Relaxed structures: Pm-3m Ti3AlN(100) on P63/mmc C(0001)

3 cells of Ti3AlN(100) on 10 of C(0001), with [010] along [1-100]; the film is strained by +3.5% and −0.4% in the plane and −1.3% along its normal. The learned potential PET-MAD placed the film on the substrate, for up to three pairs of terminations. DFT then relaxed up to 6 Å on each side of the interface, with the rest of the substrate held and the rest of the film rigid, and the same atoms of each slab alone.

The strained slab of Pm-3m Ti3AlN(100) alone (9 Al, 9 N and 27 Ti atoms), relaxed in r2SCAN+rVV10:
45
Lattice="0 4.2539 0 -12.28 0 0 0 0 24" pbc="T T F"
Ti -10.598 1.424 6.89
Ti -6.506 1.424 6.891
Ti -2.412 1.425 6.89
Al -8.553 3.552 6.943
Al -4.459 3.552 6.943
Al -0.366 3.552 6.943
N -10.6 1.425 8.858
Ti -8.553 1.425 8.916
N -6.506 1.425 8.858
Ti -4.459 1.425 8.916
N -2.413 1.425 8.858
Ti -0.366 1.425 8.916
Ti -10.599 3.552 8.964
Ti -6.506 3.552 8.964
Ti -2.412 3.552 8.964
Ti -10.6 1.425 10.892
Ti -6.506 1.425 10.892
Ti -2.413 1.425 10.892
Al -8.553 3.553 10.909
Al -4.459 3.553 10.909
Al -0.366 3.553 10.909
N -10.601 1.428 12.92
Ti -8.555 1.422 12.912
N -6.508 1.428 12.92
Ti -4.462 1.422 12.912
N -2.414 1.428 12.92
Ti -0.369 1.422 12.912
Ti -10.597 3.555 12.913
Ti -6.504 3.555 12.913
Ti -2.411 3.555 12.913
Ti -10.6 1.427 14.935
Ti -6.506 1.427 14.935
Ti -2.413 1.427 14.935
Al -8.551 3.554 14.944
Al -4.458 3.554 14.944
Al -0.364 3.554 14.944
Ti -8.553 1.426 16.772
Ti -4.46 1.426 16.772
Ti -0.367 1.426 16.772
Ti -10.599 3.551 16.769
Ti -6.506 3.551 16.769
Ti -2.413 3.551 16.769
N -10.597 1.423 17.097
N -6.504 1.423 17.097
N -2.411 1.423 17.097

The interface (9 Al, 80 C, 9 N and 27 Ti atoms), relaxed in r2SCAN+rVV10:
125
Lattice="0 4.2539 0 -12.28 0 0 0 0 36" pbc="T T F"
C -9.843 1.413 6.579
C -7.387 1.413 6.579
C -4.931 1.413 6.579
C -2.475 1.413 6.579
C -0.019 1.413 6.579
C -11.071 2.122 6.579
C -8.615 2.122 6.579
C -6.159 2.122 6.579
C -3.703 2.122 6.579
C -1.247 2.122 6.579
C -11.071 3.541 6.579
C -8.615 3.541 6.579
C -6.159 3.541 6.579
C -3.703 3.541 6.579
C -1.247 3.541 6.579
C -9.843 4.249 6.579
C -7.387 4.249 6.579
C -4.931 4.249 6.579
C -2.475 4.249 6.579
C -0.019 4.249 6.579
C -11.058 0.707 10.082
C -8.602 0.707 10.082
C -6.146 0.707 10.082
C -3.69 0.707 10.082
C -1.234 0.707 10.082
C -11.058 2.125 10.082
C -8.602 2.125 10.082
C -6.146 2.125 10.082
C -3.69 2.125 10.082
C -1.234 2.125 10.082
C -9.83 2.834 10.082
C -7.374 2.834 10.082
C -4.918 2.834 10.082
C -2.462 2.834 10.082
C -0.006 2.834 10.082
C -9.83 4.252 10.082
C -7.374 4.252 10.082
C -4.918 4.252 10.082
C -2.462 4.252 10.082
C -0.006 4.252 10.082
C -12.268 0.072 13.396
C -9.812 0.074 13.416
C -7.355 0.071 13.417
C -4.899 0.065 13.419
C -2.443 0.067 13.398
C -12.267 1.489 13.397
C -9.811 1.491 13.416
C -7.355 1.487 13.416
C -4.9 1.482 13.419
C -2.443 1.483 13.4
C -11.04 2.201 13.406
C -8.582 2.2 13.416
C -6.126 2.195 13.418
C -3.671 2.193 13.41
C -1.217 2.196 13.394
C -11.039 3.617 13.408
C -8.585 3.617 13.418
C -6.129 3.612 13.419
C -3.671 3.609 13.411
C -1.214 3.613 13.393
C -7.286 0.031 16.637
C -7.284 2.847 16.635
C -12.205 0.032 16.679
C -2.367 0.031 16.681
C -10.974 0.745 16.739
C -3.602 0.738 16.743
C -1.147 0.726 16.66
C -10.972 2.148 16.74
C -3.6 2.14 16.743
C -1.148 2.162 16.658
C -12.208 2.856 16.675
C -2.37 2.855 16.678
C -9.748 0.025 16.826
C -4.826 0.017 16.835
C -8.499 0.724 16.797
C -6.072 0.72 16.803
C -8.501 2.162 16.799
C -6.071 2.158 16.805
C -9.746 2.867 16.82
C -4.825 2.86 16.829
Ti -7.292 1.437 18.739
Ti -1.149 3.567 18.676
Ti -11.295 1.433 18.988
Ti -3.278 1.432 18.992
Ti -9.369 3.56 19.024
Ti -5.211 3.558 19.031
N -11.415 3.56 19.266
N -7.292 3.565 19.302
N -3.166 3.559 19.269
Al -9.36 1.434 21.144
Al -5.22 1.433 21.141
Al -1.147 1.432 21.158
Ti -11.524 3.56 21.196
Ti -7.295 3.562 21.22
Ti -3.041 3.559 21.197
Ti -5.226 3.559 23.139
Ti -11.433 1.432 23.216
Ti -7.292 1.433 23.163
Ti -3.136 1.432 23.21
N -11.381 3.559 23.229
Ti -9.351 3.56 23.151
N -3.199 3.559 23.23
N -7.287 3.56 23.256
Ti -1.148 3.558 23.304
Al -9.335 1.432 25.229
Al -5.242 1.432 25.229
Al -1.149 1.432 25.229
Ti -11.38 3.557 25.249
Ti -7.287 3.557 25.249
Ti -3.193 3.557 25.249
Ti -11.38 1.431 27.233
Ti -7.287 1.431 27.233
Ti -3.194 1.431 27.233
N -11.386 3.558 27.274
Ti -9.34 3.554 27.265
N -7.293 3.558 27.274
Ti -5.247 3.554 27.265
N -3.2 3.558 27.274
Ti -1.153 3.554 27.265
Al -9.335 1.431 29.172
Al -5.242 1.431 29.172
Al -1.149 1.431 29.172
Ti -11.383 3.554 29.247
Ti -7.29 3.554 29.247
Ti -3.196 3.554 29.247

The strained slab of Pm-3m Ti3AlN(100) alone (9 Al, 9 N and 27 Ti atoms), relaxed in r2SCAN+rVV10:
45
Lattice="0 4.2539 0 -12.28 0 0 0 0 24" pbc="T T F"
N -11.315 3.509 6.905
N -7.222 3.509 6.905
N -3.128 3.509 6.905
Ti -11.316 1.381 7.242
Ti -7.222 1.381 7.242
Ti -3.129 1.381 7.242
Ti -9.268 3.509 7.212
Ti -5.175 3.509 7.212
Ti -1.082 3.509 7.212
Al -9.269 1.382 9.052
Al -5.176 1.382 9.052
Al -1.082 1.382 9.052
Ti -11.315 3.509 9.064
Ti -7.222 3.509 9.064
Ti -3.128 3.509 9.064
Ti -11.314 1.383 11.076
Ti -7.221 1.383 11.076
Ti -3.127 1.383 11.076
N -11.317 3.51 11.072
Ti -9.269 3.509 11.075
N -7.223 3.51 11.072
Ti -5.176 3.509 11.075
N -3.13 3.51 11.072
Ti -1.083 3.509 11.075
Al -9.269 1.383 13.078
Al -5.176 1.383 13.078
Al -1.082 1.383 13.078
Ti -11.314 3.508 13.098
Ti -7.221 3.508 13.098
Ti -3.127 3.508 13.098
Ti -11.315 1.382 15.082
Ti -7.221 1.382 15.082
Ti -3.128 1.382 15.082
N -11.32 3.509 15.123
Ti -9.274 3.506 15.114
N -7.227 3.509 15.123
Ti -5.181 3.506 15.114
N -3.134 3.509 15.123
Ti -1.087 3.506 15.114
Al -9.269 1.382 17.022
Al -5.176 1.382 17.022
Al -1.083 1.382 17.022
Ti -11.317 3.505 17.096
Ti -7.224 3.505 17.096
Ti -3.13 3.505 17.096
